Relaxed crystal structures

IrI2F2 (Cmmm), relaxed in optB86b-vdW:
{"group": "Cmmm", "cell": {"a": 7.039, "b": 7.411, "c": 3.896}, "sites": [["Ir", "2a", 0, 0, 0], ["I", "4j", 0, 0.2408, 0.5], ["F", "4g", 0.284, 0, 0]]}

IrF4 (Fdd2), relaxed in optB86b-vdW:
{"group": "Fdd2", "cell": {"a": 9.696, "b": 9.316, "c": 5.654}, "sites": [["Ir", "8a", 0, 0, 0], ["F", "16b", 0.1648, 0.1271, -0.0076], ["F", "16b", 0.0826, 0.8777, 0.2234]]}

Hg3IrF6 (P-31m), relaxed in optB86b-vdW:
{"group": "P-31m", "cell": {"a": 5.121, "c": 7.173}, "sites": [["Ir", "1a", 0, 0, 0], ["F", "6k", 0.2994, 0, 0.1616], ["Hg", "1b", 0, 0, 0.5], ["Hg", "2d", "1/3", "2/3", 0.5]]}

Li2IrF (P63/mmc), relaxed in optB86b-vdW:
{"group": "P6_3/mmc", "cell": {"a": 2.686, "c": 13.576}, "sites": [["F", "2a", 0, 0, 0], ["Li", "4f", "1/3", "2/3", 0.0872], ["Ir", "2d", "1/3", "2/3", 0.75]]}

SbI2F6 (Fmmm), relaxed in optB86b-vdW:
{"group": "Fmmm", "cell": {"a": 10.955, "b": 12.273, "c": 5.605}, "sites": [["Sb", "4a", 0, 0, 0], ["I", "8f", 0.25, 0.25, 0.25], ["F", "8g", 0.1754, 0, 0], ["F", "16m", 0, 0.1119, 0.2396]]}

MoI2F6 (Fmmm), relaxed in optB86b-vdW:
{"group": "Fmmm", "cell": {"a": 12.702, "b": 11.548, "c": 5.79}, "sites": [["Mo", "4a", 0, 0, 0], ["I", "8f", 0.25, 0.25, 0.25], ["F", "8g", 0.146, 0, 0], ["F", "16m", 0, 0.1134, 0.2256]]}

MoI2F6 (Fmmm), relaxed in optB86b-vdW:
{"group": "Fmmm", "cell": {"a": 7.563, "b": 16.193, "c": 5.965}, "sites": [["Mo", "4a", 0, 0, 0], ["I", "8e", 0.25, 0.25, 0], ["F", "8g", 0.244, 0, 0], ["F", "16m", 0, 0.0813, 0.217]]}

WI2F6 (Fmmm), relaxed in optB86b-vdW:
{"group": "Fmmm", "cell": {"a": 8.005, "b": 16.267, "c": 5.853}, "sites": [["W", "4a", 0, 0, 0], ["I", "8e", 0.25, 0.25, 0], ["F", "8g", 0.2318, 0, 0], ["F", "16m", 0, 0.0807, 0.2235]]}

WI2F6 (Cmmm), relaxed in optB86b-vdW:
{"group": "Cmmm", "cell": {"a": 6.027, "b": 7.467, "c": 8.284}, "sites": [["W", "2a", 0, 0, 0], ["I", "4j", 0, 0.2525, 0.5], ["F", "4i", 0, 0.2482, 0], ["F", "8o", 0.2163, 0, 0.1589]]}

WI2F6 (C2/m), relaxed in optB86b-vdW:
{"group": "C2/m", "cell": {"a": 5.621, "b": 9.28, "c": 8.111, "beta": 93.55}, "sites": [["W", "2a", 0, 0, 0], ["I", "4h", 0, 0.2933, 0.5], ["F", "4i", 0.7867, 0, 0.1657], ["F", "8j", 0.1787, 0.141, 0.1123]]}

WI2F6 (C2/m), relaxed in optB86b-vdW:
{"group": "C2/m", "cell": {"a": 5.569, "b": 11.055, "c": 6.629, "beta": 88.72}, "sites": [["W", "2a", 0, 0, 0], ["I", "4h", 0, 0.2907, 0.5], ["F", "4i", 0.9795, 0, 0.28], ["F", "8j", 0.2351, 0.1184, 0.0077]]}

WI2F6 (Fmm2), relaxed in optB86b-vdW:
{"group": "Fmm2", "cell": {"a": 5.774, "b": 16.577, "c": 8.121}, "sites": [["W", "4a", 0, 0, 0], ["I", "8c", 0, 0.2337, 0.2636], ["F", "4a", 0, 0, 0.2286], ["F", "4a", 0, 0, 0.7715], ["F", "16e", 0.2264, 0.0792, 0.0008]]}

MoI2F6 (Fmm2), relaxed in optB86b-vdW:
{"group": "Fmm2", "cell": {"a": 5.764, "b": 16.3, "c": 7.995}, "sites": [["Mo", "4a", 0, 0, 0], ["I", "8c", 0, 0.2333, 0.2628], ["F", "4a", 0, 0, 0.2313], ["F", "4a", 0, 0, 0.7691], ["F", "16e", 0.2253, 0.0807, 0.002]]}

MoI2F6 (Cmmm), relaxed in optB86b-vdW:
{"group": "Cmmm", "cell": {"a": 5.929, "b": 7.688, "c": 8.044}, "sites": [["Mo", "2a", 0, 0, 0], ["I", "4j", 0, 0.2522, 0.5], ["F", "4i", 0, 0.2401, 0], ["F", "8o", 0.2186, 0, 0.1636]]}
